Relaxed point defects in GeSb2Te4 (R-3m)

Each is one defect in a periodic cell, named by the atoms that it adds and removes. Nearby atoms may have rearranged, and its site needn't be the most stable one. Unless it was free, the lattice is the bulk crystal's, which may come from another functional.

One Te vacancy (Ge7Sb14Te27, charge +2), loosely relaxed in r2SCAN+rVV10:
48
Lattice="-10.6488 3.6889 0 -2.1298 11.0666 0 0 -4.9185 -13.7939" pbc="T T T"
Ge -2.171 -1.266 -13.78
Ge -12.773 9.834 -13.753
Te -8.488 0.018 -12.122
Te -4.252 -0.012 -12.067
Te -2.145 3.676 -12.117
Te -4.281 7.406 -12.101
Te -10.625 3.602 -12
Te -6.354 3.732 -12.008
Te -8.597 7.4 -11.955
Sb -10.644 1.394 -10.161
Sb -4.404 4.86 -10.178
Sb -10.524 8.551 -10.157
Sb -6.421 1.185 -10.013
Sb -2.18 1.287 -10.029
Sb -8.53 4.935 -9.963
Sb -6.338 8.631 -10.022
Te -2.069 -1.182 -8.323
Te -8.516 2.432 -8.287
Te -4.262 2.476 -8.32
Te -10.636 6.181 -8.319
Te -6.349 6.153 -8.308
Te -8.495 9.801 -8.315
Te -4.303 -0.012 -5.486
Te -10.666 3.691 -5.477
Te -6.413 3.666 -5.476
Te -8.549 7.374 -5.487
Te -4.255 7.35 -5.486
Te -10.708 11.009 -5.47
Te -2.142 3.684 -5.442
Sb -2.129 1.211 -3.761
Sb -8.507 4.935 -3.801
Sb -4.258 4.904 -3.759
Sb -6.372 8.614 -3.762
Sb -2.085 8.565 -3.776
Sb -6.378 1.204 -3.734
Sb -10.627 8.588 -3.705
Te -8.529 2.48 -1.675
Te -4.26 2.452 -1.696
Te -10.659 6.133 -1.674
Te -6.39 6.155 -1.684
Te -2.118 6.153 -1.687
Te -8.522 9.841 -1.673
Te -4.268 9.817 -1.675
Ge -8.58 7.307 -0.108
Ge -6.262 11.052 -0.138
Ge -10.717 11.202 -0.123
Ge -6.38 3.788 -0.027
Ge -4.208 7.331 -0.004

One Te vacancy (Ge7Sb14Te27, charge -2), loosely relaxed in r2SCAN+rVV10:
48
Lattice="-10.6488 3.6889 0 -2.1298 11.0666 0 0 -4.9185 -13.7939" pbc="T T T"
Ge -6.31 -1.361 -13.741
Ge -4.24 2.442 -13.706
Ge -6.431 6.185 -13.654
Te -6.377 3.628 -12.159
Te -2.158 3.585 -12.189
Te -10.598 3.772 -12.235
Te -4.259 7.383 -12.189
Te -4.257 -0.042 -12.132
Te -8.488 7.36 -12.117
Te -8.642 -0.399 -11.675
Sb -3.994 4.976 -10.211
Sb -6.357 1.122 -10.06
Sb -2.012 1.269 -9.975
Sb -8.49 4.968 -9.988
Sb -10.655 1.351 -9.949
Sb -6.399 8.647 -9.935
Sb -12.015 9.781 -9.135
Te -4.12 2.559 -8.413
Te -10.576 6.174 -8.397
Te -8.445 2.468 -8.327
Te -6.279 6.12 -8.346
Te -8.431 9.842 -8.328
Te -2.121 -1.228 -8.191
Te -2.108 3.72 -5.58
Te -4.229 7.283 -5.557
Te -4.26 0.02 -5.542
Te -10.671 3.609 -5.512
Te -6.413 3.646 -5.511
Te -8.54 7.308 -5.549
Te -10.662 10.989 -5.523
Sb -6.374 8.495 -3.854
Sb -2.093 1.138 -3.804
Sb -6.347 1.243 -3.813
Sb -4.158 4.907 -3.767
Sb -10.636 8.556 -3.793
Sb -8.46 4.873 -3.678
Sb -2.088 8.603 -3.731
Te -8.502 2.458 -1.77
Te -6.385 6.143 -1.838
Te -2.113 6.088 -1.78
Te -8.497 9.743 -1.753
Te -4.227 9.827 -1.805
Te -4.305 2.427 -1.71
Te -10.652 6.103 -1.735
Ge -8.466 7.493 -0.062
Ge -2.243 11.032 -0.078
Ge -2.065 3.682 -0.049
Ge -10.544 10.988 -0.036

One Sb vacancy (Ge7Sb13Te28, charge -3), relaxed in r2SCAN+rVV10:
48
Lattice="-10.6488 3.6889 0 -2.1298 11.0666 0 0 -4.9185 -13.7939" pbc="T T T"
Ge -2.16 -1.251 -13.776
Ge -6.312 -1.133 -13.673
Ge -8.635 2.487 -13.69
Ge -10.661 6.167 -13.731
Ge -12.729 9.728 -13.723
Te -8.503 0.007 -12.143
Te -4.217 0.033 -12.1
Te -10.676 3.697 -12.104
Te -6.389 3.677 -12.134
Te -2.109 3.676 -12.128
Te -8.511 7.373 -12.119
Te -4.243 7.382 -12.123
Sb -10.745 1.284 -10.029
Sb -6.332 1.296 -10.003
Sb -4.296 4.827 -9.985
Sb -8.632 4.98 -10
Sb -10.67 8.55 -10.04
Sb -6.298 8.656 -10.007
Te -2.095 -1.175 -8.415
Te -4.197 2.428 -8.422
Te -10.693 6.139 -8.43
Te -8.531 2.478 -8.319
Te -2.11 6.12 -8.337
Te -6.376 6.174 -8.326
Te -8.47 9.855 -8.341
Te -4.279 0.006 -5.518
Te -10.677 3.681 -5.49
Te -6.428 3.686 -5.477
Te -2.147 3.671 -5.487
Te -4.284 7.337 -5.471
Te -8.529 7.373 -5.491
Te -10.677 11.064 -5.491
Sb -6.381 1.207 -3.743
Sb -2.118 1.25 -3.736
Sb -8.513 4.894 -3.74
Sb -4.273 4.952 -3.701
Sb -10.633 8.565 -3.707
Sb -6.382 8.602 -3.738
Sb -2.093 8.602 -3.7
Te -10.668 6.164 -1.761
Te -4.259 2.447 -1.719
Te -8.505 2.454 -1.737
Te -2.113 6.147 -1.726
Te -6.367 6.152 -1.74
Te -8.506 9.838 -1.739
Te -4.261 9.822 -1.73
Ge -4.3 7.373 -0.019
Ge -6.392 11.075 -0.005

One Ge vacancy (Ge6Sb14Te28, charge -2), relaxed in r2SCAN+rVV10:
48
Lattice="-10.6488 3.6889 0 -2.1298 11.0666 0 0 -4.9185 -13.7939" pbc="T T T"
Ge -2.111 -1.272 -13.782
Ge -6.441 -1.239 -13.785
Te -8.534 -0.012 -12.113
Te -4.252 -0.011 -12.112
Te -10.644 3.683 -12.113
Te -6.388 3.694 -12.119
Te -2.143 3.689 -12.093
Te -8.516 7.374 -12.104
Te -4.241 7.372 -12.109
Sb -6.467 1.172 -10.175
Sb -6.301 8.596 -10.156
Sb -2.155 1.334 -10.135
Sb -8.516 4.929 -10.068
Sb -4.272 4.917 -10.098
Sb -10.625 8.648 -10.057
Sb -10.675 1.266 -10.042
Te -4.224 2.486 -8.355
Te -6.352 6.159 -8.351
Te -8.49 9.852 -8.365
Te -2.09 -1.233 -8.329
Te -8.478 2.474 -8.343
Te -10.606 6.182 -8.349
Te -2.102 6.16 -8.335
Te -10.663 3.676 -5.463
Te -6.418 3.678 -5.45
Te -2.162 3.654 -5.451
Te -4.29 7.36 -5.456
Te -10.679 11.067 -5.472
Te -4.279 -0.019 -5.435
Te -8.546 7.348 -5.443
Sb -2.103 8.568 -3.761
Sb -2.15 1.192 -3.743
Sb -8.507 4.923 -3.697
Sb -4.262 4.907 -3.73
Sb -10.62 8.503 -3.665
Sb -6.472 1.242 -3.647
Sb -6.308 8.665 -3.618
Te -8.53 2.462 -1.688
Te -4.252 2.458 -1.697
Te -10.625 6.145 -1.708
Te -6.378 6.139 -1.679
Te -2.125 6.151 -1.688
Te -8.517 9.846 -1.686
Te -4.232 9.846 -1.687
Ge -8.555 7.36 -0.011
Ge -4.223 7.4 0
Ge -10.676 11.115 -0.008
Ge -6.341 11.073 -0.015

One interstitial Te atom (Ge7Sb14Te29, charge -2), loosely relaxed in r2SCAN+rVV10:
50
Lattice="-10.6488 3.6889 0 -2.1298 11.0666 0 0 -4.9185 -13.7939" pbc="T T T"
Ge -8.503 2.512 -13.793
Ge -2.135 6.116 -13.78
Ge -4.282 2.466 -13.709
Te -8.516 7.385 -12.266
Te -4.408 -0.052 -12.204
Te -8.503 0.076 -12.176
Te -6.333 3.924 -12.249
Te -1.964 3.549 -12.141
Te -10.634 3.633 -12.1
Te -4.169 7.37 -12.132
Sb -2.321 1.03 -10.161
Sb -6.474 1.653 -10.218
Sb -3.894 4.892 -10.213
Sb -10.695 1.264 -10.055
Sb -8.819 5.089 -9.892
Sb -6.361 8.187 -9.922
Sb -10.323 9.008 -9.948
Te -4.173 2.526 -8.456
Te -6.343 -0.474 -8.425
Te -8.506 2.604 -8.365
Te -5.866 5.739 -8.408
Te -2.268 -1.393 -8.331
Te -11.141 5.655 -8.265
Te -1.922 6.144 -8.3
Te -8.507 7.485 -8.235
Te -4.295 -0.018 -5.466
Te -6.46 3.704 -5.456
Te -2.149 3.662 -5.453
Te -4.276 7.373 -5.454
Te -10.669 3.563 -5.401
Te -10.684 11.024 -5.42
Te -8.602 7.245 -5.064
Sb -6.386 1.225 -3.774
Sb -2.114 1.178 -3.725
Sb -4.273 4.908 -3.742
Sb -2.152 8.574 -3.661
Sb -10.737 8.617 -3.58
Sb -6.339 8.587 -3.584
Sb -8.525 4.811 -3.541
Te -4.25 2.505 -1.77
Te -10.678 6.112 -1.665
Te -2.183 6.102 -1.665
Te -6.366 6.168 -1.709
Te -8.486 9.849 -1.749
Te -4.216 9.844 -1.711
Te -10.683 13.381 -1.657
Ge -6.389 3.645 -0.055
Ge -6.463 11.162 -0.075
Ge -2.22 3.74 -0.008
Ge -10.626 11.05 -0.007

One interstitial Te atom (Ge7Sb14Te29, charge -1, atomic moments summing to 0.5 μB), loosely relaxed in r2SCAN+rVV10:
50
Lattice="-10.6488 3.6889 0 -2.1298 11.0666 0 0 -4.9185 -13.7939" pbc="T T T"
Ge -0.041 -4.851 -13.772
Ge -2.095 -1.217 -13.762
Ge -10.589 6.147 -13.78
Ge -4.181 2.405 -13.741
Te -6.267 3.791 -12.271
Te -8.48 7.41 -12.253
Te -8.517 0.16 -12.235
Te -4.315 -0.026 -12.14
Te -1.988 3.623 -12.093
Te -10.605 3.704 -12.078
Te -4.264 7.399 -12.093
Sb -6.401 1.481 -10.209
Sb -8.239 4.933 -10.204
Sb -4.044 4.919 -10.158
Sb -10.576 8.991 -10.194
Sb -2.23 1.136 -10.116
Sb -10.703 1.305 -10.076
Sb -6.61 8.54 -9.882
Te -4.249 2.526 -8.451
Te -9.234 7.046 -8.518
Te -6.414 -0.752 -8.404
Te -8.481 2.534 -8.402
Te -6.074 5.895 -8.37
Te -2.268 -1.352 -8.327
Te -2.015 6.142 -8.323
Te -11.277 5.334 -7.822
Te -4.275 0.001 -5.459
Te -6.408 3.703 -5.455
Te -2.165 3.69 -5.438
Te -4.255 7.363 -5.434
Te -10.686 11.081 -5.418
Te -10.629 3.463 -5.267
Te -8.495 7.352 -5.243
Sb -4.211 4.934 -3.76
Sb -2.082 1.174 -3.685
Sb -6.357 1.255 -3.746
Sb -10.637 8.638 -3.666
Sb -8.453 4.872 -3.588
Sb -6.335 8.606 -3.633
Sb -2.077 8.553 -3.529
Te -8.489 9.88 -1.752
Te -8.505 2.406 -1.65
Te -4.239 2.503 -1.715
Te -10.662 6.147 -1.683
Te -6.373 6.202 -1.691
Te -4.194 9.847 -1.671
Te -2.109 6.062 -1.612
Ge -8.485 7.461 -0.052
Ge -6.4 11.206 -0.07
Ge -6.344 3.721 -0.038

One interstitial Sb atom (Ge7Sb15Te28, charge +5), loosely relaxed in r2SCAN+rVV10:
50
Lattice="-10.6488 3.6889 0 -2.1298 11.0666 0 0 -4.9185 -13.7939" pbc="T T T"
Ge -6.364 -1.338 -13.751
Ge -8.546 2.492 -13.744
Ge -10.789 6.069 -13.738
Te -8.492 0.008 -12.101
Te -4.245 0.011 -12.112
Te -10.656 3.688 -12.13
Te -6.347 3.736 -12.113
Te -2.094 3.7 -12.106
Te -8.529 7.379 -12.14
Te -4.269 7.428 -12.116
Sb -6.337 8.69 -10.429
Sb -10.545 1.146 -10.108
Sb -2.119 1.349 -10.116
Sb -6.326 1.361 -10.139
Sb -8.601 4.908 -10.074
Sb -4.235 4.976 -10.07
Sb -10.62 8.615 -10.07
Te -2.073 -1.213 -8.475
Te -8.509 2.474 -8.37
Te -4.189 2.539 -8.37
Te -8.555 10.035 -8.378
Te -6.376 5.936 -8.31
Te -10.619 6.171 -8.344
Te -2.077 6.166 -8.342
Sb -6.384 8.606 -6.904
Te -4.273 0.213 -5.491
Te -10.678 3.674 -5.459
Te -10.695 11.052 -5.459
Te -6.457 3.604 -5.434
Te -2.139 3.675 -5.428
Te -4.219 7.183 -5.423
Te -8.573 7.362 -5.331
Sb -6.411 1.176 -3.727
Sb -2.05 1.246 -3.728
Sb -8.526 4.8 -3.687
Sb -4.324 4.785 -3.661
Sb -2.15 8.608 -3.73
Sb -10.752 8.696 -3.691
Sb -6.442 8.536 -3.375
Te -4.3 2.419 -1.682
Te -8.552 2.454 -1.691
Te -6.402 6.144 -1.689
Te -2.159 6.143 -1.697
Te -10.64 6.156 -1.668
Te -8.508 9.793 -1.681
Te -4.249 9.843 -1.661
Ge -2.099 3.661 -0.052
Ge -10.508 3.774 -0.063
Ge -4.282 7.497 -0.048
Ge -6.39 11.071 0.001

One interstitial Sb atom (Ge7Sb15Te28, charge +3), loosely relaxed in r2SCAN+rVV10:
50
Lattice="-10.6488 3.6889 0 -2.1298 11.0666 0 0 -4.9185 -13.7939" pbc="T T T"
Ge -6.344 -1.286 -13.76
Ge -8.532 2.497 -13.768
Ge -10.763 6.037 -13.79
Te -8.492 0.012 -12.122
Te -4.255 0.017 -12.14
Te -10.668 3.668 -12.125
Te -6.369 3.73 -12.118
Te -2.123 3.704 -12.11
Te -8.529 7.366 -12.137
Te -4.245 7.378 -12.137
Sb -6.386 8.65 -10.406
Sb -10.577 1.142 -10.097
Sb -2.13 1.334 -10.119
Sb -6.355 1.36 -10.142
Sb -8.638 4.892 -10.08
Sb -4.21 4.935 -10.11
Sb -10.67 8.584 -10.115
Te -2.035 -1.188 -8.456
Te -8.534 9.961 -8.459
Te -8.498 2.453 -8.364
Te -4.206 2.498 -8.367
Te -6.4 6.024 -8.415
Te -2.073 6.134 -8.35
Te -10.634 6.175 -8.339
Sb -6.386 8.605 -6.9
Te -10.658 3.665 -5.467
Te -10.702 11.087 -5.453
Te -4.25 0.126 -5.385
Te -6.438 3.649 -5.435
Te -2.153 3.697 -5.436
Te -8.615 7.339 -5.343
Te -4.237 7.258 -5.342
Sb -6.436 1.219 -3.692
Sb -2.009 1.259 -3.723
Sb -8.516 4.817 -3.681
Sb -4.295 4.792 -3.657
Sb -2.105 8.64 -3.684
Sb -10.723 8.702 -3.703
Sb -6.388 8.573 -3.394
Te -8.523 2.447 -1.689
Te -4.278 2.423 -1.679
Te -6.39 6.137 -1.659
Te -2.159 6.14 -1.677
Te -10.629 6.176 -1.674
Te -8.531 9.839 -1.665
Te -4.25 9.853 -1.662
Ge -2.114 3.657 -0.029
Ge -10.532 3.806 -0.013
Ge -4.303 7.444 -0.039
Ge -6.39 11.07 0.001

One interstitial Sb atom (Ge7Sb15Te28, charge +4, atomic moments summing to 0.6 μB), loosely relaxed in r2SCAN+rVV10:
50
Lattice="-10.6488 3.6889 0 -2.1298 11.0666 0 0 -4.9185 -13.7939" pbc="T T T"
Ge -6.358 -1.32 -13.752
Ge -8.544 2.495 -13.757
Ge -10.771 6.06 -13.753
Te -8.495 0.008 -12.113
Te -4.249 0.014 -12.124
Te -10.661 3.68 -12.127
Te -6.353 3.736 -12.117
Te -2.108 3.699 -12.109
Te -8.527 7.374 -12.139
Te -4.261 7.408 -12.129
Sb -6.352 8.681 -10.413
Sb -10.558 1.14 -10.108
Sb -2.125 1.346 -10.122
Sb -6.342 1.363 -10.143
Sb -8.61 4.903 -10.074
Sb -4.23 4.963 -10.089
Sb -10.642 8.601 -10.089
Te -2.055 -1.2 -8.472
Te -8.509 2.463 -8.368
Te -4.193 2.531 -8.375
Te -8.545 10.001 -8.416
Te -6.382 5.97 -8.347
Te -10.623 6.168 -8.343
Te -2.076 6.151 -8.35
Sb -6.383 8.608 -6.898
Te -4.263 0.184 -5.451
Te -10.668 3.672 -5.462
Te -10.699 11.066 -5.453
Te -6.45 3.619 -5.429
Te -2.142 3.688 -5.43
Te -4.227 7.214 -5.383
Te -8.592 7.352 -5.333
Sb -6.419 1.192 -3.71
Sb -2.034 1.25 -3.728
Sb -8.521 4.804 -3.682
Sb -4.307 4.786 -3.656
Sb -2.13 8.621 -3.709
Sb -10.741 8.701 -3.692
Sb -6.429 8.54 -3.387
Te -4.292 2.421 -1.681
Te -8.539 2.453 -1.689
Te -6.397 6.141 -1.678
Te -2.157 6.142 -1.687
Te -10.634 6.162 -1.672
Te -8.518 9.812 -1.671
Te -4.253 9.847 -1.664
Ge -2.101 3.656 -0.039
Ge -10.53 3.781 -0.047
Ge -4.29 7.478 -0.046
Ge -6.39 11.071 0

One interstitial Ge atom (Ge8Sb14Te28, charge +4), relaxed in r2SCAN+rVV10:
50
Lattice="-10.6488 3.6889 0 -2.1298 11.0666 0 0 -4.9185 -13.7939" pbc="T T T"
Ge -8.391 2.407 -13.754
Ge -4.294 2.473 -13.783
Ge -2.187 6.088 -13.771
Ge -10.589 6.289 -13.74
Ge -3.116 -1.836 -13.339
Te -8.6 -0.007 -12.067
Te -2.185 3.669 -12.061
Te -10.554 3.76 -12.075
Te -8.549 7.372 -12.053
Te -4.417 -0.018 -11.991
Te -6.421 3.619 -12.031
Te -4.34 7.174 -11.996
Sb -10.772 1.193 -10.007
Sb -2.18 1.199 -10.005
Sb -10.74 8.589 -10.046
Sb -6.599 1.186 -9.933
Sb -4.334 4.761 -9.866
Sb -8.512 4.99 -9.948
Sb -6.487 8.585 -9.851
Te -2.163 -1.264 -8.256
Te -8.601 2.476 -8.266
Te -2.165 6.145 -8.283
Te -10.679 6.166 -8.288
Te -4.276 2.351 -8.23
Te -6.399 6.105 -8.179
Te -8.584 9.804 -8.24
Te -10.724 11.068 -5.578
Te -4.314 -0.064 -5.466
Te -6.398 3.617 -5.497
Te -10.721 3.744 -5.528
Te -2.182 3.674 -5.505
Te -4.313 7.339 -5.473
Te -8.542 7.361 -5.521
Sb -10.639 8.588 -3.913
Sb -2.151 8.719 -3.884
Sb -6.489 1.105 -3.806
Sb -2.17 1.209 -3.756
Sb -8.398 4.913 -3.834
Sb -4.229 4.906 -3.762
Sb -6.396 8.58 -3.704
Te -10.574 6.116 -1.769
Te -2.139 6.299 -1.769
Te -4.442 2.338 -1.682
Te -8.572 2.477 -1.726
Te -6.396 6.105 -1.692
Te -8.577 9.789 -1.709
Te -4.286 9.809 -1.705
Ge -1.227 4.245 -0.422
Ge -6.607 3.686 -0.007
Ge -6.555 10.883 -0.006

One interstitial Ge atom (Ge8Sb14Te28, charge +2), relaxed in r2SCAN+rVV10:
50
Lattice="-10.6488 3.6889 0 -2.1298 11.0666 0 0 -4.9185 -13.7939" pbc="T T T"
Ge -6.351 -1.267 -13.77
Ge -8.526 2.487 -13.777
Ge -10.733 6.062 -13.791
Te -8.497 0.009 -12.111
Te -4.256 0.016 -12.133
Te -10.669 3.675 -12.114
Te -6.376 3.72 -12.108
Te -2.127 3.699 -12.095
Te -8.538 7.362 -12.131
Te -4.241 7.377 -12.13
Sb -6.399 8.637 -10.326
Sb -10.6 1.167 -10.078
Sb -6.374 1.324 -10.115
Sb -2.132 1.307 -10.099
Sb -8.614 4.9 -10.077
Sb -4.23 4.934 -10.09
Sb -10.672 8.592 -10.105
Te -2.074 -1.215 -8.422
Te -4.22 2.49 -8.354
Te -6.4 6.099 -8.411
Te -8.502 9.915 -8.434
Te -8.495 2.457 -8.342
Te -2.082 6.14 -8.335
Te -10.627 6.167 -8.333
Ge -6.385 8.611 -6.901
Te -10.665 3.671 -5.473
Te -2.152 3.696 -5.458
Te -10.693 11.083 -5.469
Te -4.249 0.058 -5.395
Te -6.428 3.661 -5.446
Te -4.276 7.299 -5.371
Te -8.571 7.363 -5.385
Sb -6.416 1.22 -3.707
Sb -2.032 1.251 -3.726
Sb -8.516 4.846 -3.701
Sb -4.275 4.828 -3.68
Sb -2.105 8.625 -3.696
Sb -10.692 8.676 -3.724
Sb -6.379 8.588 -3.478
Te -4.272 2.434 -1.686
Te -8.52 2.45 -1.705
Te -6.392 6.14 -1.664
Te -2.149 6.14 -1.685
Te -10.631 6.168 -1.682
Te -8.534 9.841 -1.668
Te -4.238 9.857 -1.67
Ge -2.121 3.664 -0.018
Ge -10.563 3.778 -0.008
Ge -4.297 7.423 -0.027
Ge -6.389 11.069 0

One interstitial Ge atom (Ge8Sb14Te28, charge +3, atomic moments summing to 0.7 μB), relaxed in r2SCAN+rVV10:
50
Lattice="-10.6488 3.6889 0 -2.1298 11.0666 0 0 -4.9185 -13.7939" pbc="T T T"
Ge -6.353 -1.27 -13.769
Ge -8.527 2.484 -13.766
Ge -10.733 6.067 -13.788
Te -8.502 0.005 -12.108
Te -4.256 0.009 -12.128
Te -10.669 3.681 -12.122
Te -6.367 3.722 -12.105
Te -2.116 3.686 -12.097
Te -8.541 7.372 -12.141
Te -4.249 7.386 -12.126
Sb -6.4 8.638 -10.342
Sb -10.589 1.16 -10.09
Sb -6.349 1.343 -10.116
Sb -2.142 1.302 -10.094
Sb -8.613 4.905 -10.093
Sb -4.229 4.957 -10.084
Sb -10.667 8.588 -10.089
Te -2.103 -1.247 -8.424
Te -8.499 2.467 -8.359
Te -6.389 6.104 -8.401
Te -8.479 9.927 -8.419
Te -4.214 2.51 -8.346
Te -10.631 6.147 -8.34
Te -2.086 6.16 -8.333
Ge -6.385 8.611 -6.899
Te -6.434 3.637 -5.455
Te -10.66 3.693 -5.467
Te -10.686 11.058 -5.47
Te -4.26 0.053 -5.399
Te -2.15 3.683 -5.441
Te -4.295 7.291 -5.382
Te -8.545 7.399 -5.38
Sb -6.419 1.197 -3.713
Sb -2.033 1.247 -3.707
Sb -8.505 4.85 -3.708
Sb -4.299 4.808 -3.683
Sb -2.106 8.632 -3.711
Sb -10.707 8.681 -3.711
Sb -6.378 8.585 -3.461
Te -4.281 2.434 -1.691
Te -8.531 2.465 -1.702
Te -6.391 6.148 -1.672
Te -2.146 6.145 -1.691
Te -10.63 6.162 -1.675
Te -8.527 9.832 -1.674
Te -4.236 9.846 -1.66
Ge -2.119 3.667 -0.03
Ge -10.565 3.773 -0.012
Ge -4.295 7.426 -0.03
Ge -6.39 11.07 -0.001

Sb in place of one Ge atom (Ge15Sb33Te64, charge +1), relaxed in r2SCAN+rVV10:
112
Lattice="8.519 -4.9185 -13.7939 0 9.8369 -13.7939 8.519 4.9185 13.7939" pbc="T T T"
Te 8.505 4.923 -22.103
Te 8.526 2.476 -19.306
Te 6.415 6.136 -19.308
Te 10.641 6.134 -19.308
Sb 8.53 0.027 -17.574
Sb 4.302 7.35 -17.574
Sb 12.761 7.351 -17.573
Sb 6.397 3.68 -17.538
Sb 10.662 3.678 -17.539
Sb 8.531 7.371 -17.541
Te 8.514 -2.399 -15.535
Te 6.382 1.237 -15.506
Te 10.642 1.236 -15.507
Te 4.26 4.916 -15.505
Te 8.511 4.919 -15.506
Te 12.766 4.917 -15.505
Te 2.178 8.577 -15.535
Te 6.39 8.603 -15.506
Te 10.636 8.604 -15.506
Te 14.851 8.578 -15.531
Ge 10.663 -1.196 -13.795
Ge 8.514 2.466 -13.797
Ge 12.775 2.459 -13.792
Ge 6.388 6.146 -13.795
Ge 10.635 6.146 -13.795
Ge 14.881 6.116 -13.793
Te 8.514 0.006 -12.09
Te 6.385 3.69 -12.089
Te 10.644 3.69 -12.088
Te 4.259 7.377 -12.089
Te 8.514 7.381 -12.087
Te 12.768 7.378 -12.089
Sb 6.37 1.249 -10.055
Sb 10.626 1.249 -10.056
Sb 4.248 4.926 -10.058
Sb 8.497 4.929 -10.055
Sb 12.746 4.927 -10.055
Sb 6.374 8.613 -10.056
Sb 10.62 8.612 -10.055
Sb 8.499 -2.434 -10.04
Sb 2.121 8.609 -10.039
Sb 14.872 8.61 -10.036
Te 6.376 -1.217 -8.298
Te 10.631 -1.216 -8.299
Te 4.246 2.468 -8.308
Te 8.502 2.467 -8.31
Te 12.761 2.466 -8.309
Te 2.122 6.148 -8.3
Te 14.883 6.148 -8.297
Te 6.374 6.153 -8.31
Te 10.628 6.153 -8.309
Te 4.25 9.834 -8.3
Te 8.503 9.839 -8.307
Te 12.755 9.836 -8.295
Te 4.275 0.003 -5.497
Te 8.528 0.001 -5.485
Te 12.776 0.004 -5.492
Te 2.147 3.69 -5.495
Te 6.402 3.687 -5.484
Te 10.654 3.689 -5.48
Te 14.905 3.692 -5.492
Te 4.271 7.372 -5.483
Te 8.527 7.373 -5.481
Te 12.782 7.372 -5.481
Te 6.4 11.054 -5.493
Te 10.656 11.054 -5.493
Sb 2.155 1.229 -3.756
Sb 14.906 1.23 -3.755
Sb 8.53 12.273 -3.751
Sb 6.409 1.228 -3.739
Sb 10.651 1.228 -3.736
Sb 4.282 4.911 -3.739
Sb 8.529 4.911 -3.738
Sb 12.779 4.914 -3.735
Sb 6.403 8.59 -3.737
Sb 10.657 8.591 -3.735
Te 4.258 2.461 -1.705
Te 8.512 2.46 -1.706
Te 12.767 2.462 -1.704
Te 6.383 6.149 -1.705
Te 10.642 6.148 -1.704
Te 8.512 9.833 -1.703
Ge 4.296 0.002 -0.002
Ge 8.514 0.002 0.001
Ge 12.727 0.002 0.003
Sb 17.031 0.003 0.002
Ge 6.391 3.692 0.002
Ge 10.639 3.693 0.002
Ge 14.882 3.723 0
Ge 8.514 7.372 0.005
Ge 12.773 7.379 0.001
Ge 10.66 11.033 0.004
Te 6.393 1.237 1.713
Te 10.64 1.237 1.713
Te 2.178 1.261 1.739
Te 14.849 1.263 1.745
Te 4.264 4.922 1.713
Te 8.515 4.919 1.712
Te 12.769 4.921 1.711
Te 6.386 8.602 1.714
Te 10.643 8.6 1.714
Te 8.516 12.238 1.743
Sb 8.498 2.468 3.749
Sb 6.365 6.159 3.744
Sb 10.631 6.16 3.749
Sb 4.27 2.488 3.781
Sb 12.727 2.49 3.782
Sb 8.497 9.811 3.78
Te 6.39 3.705 5.516
Te 10.615 3.703 5.517
Te 8.502 7.364 5.513
Te 8.524 4.915 8.313
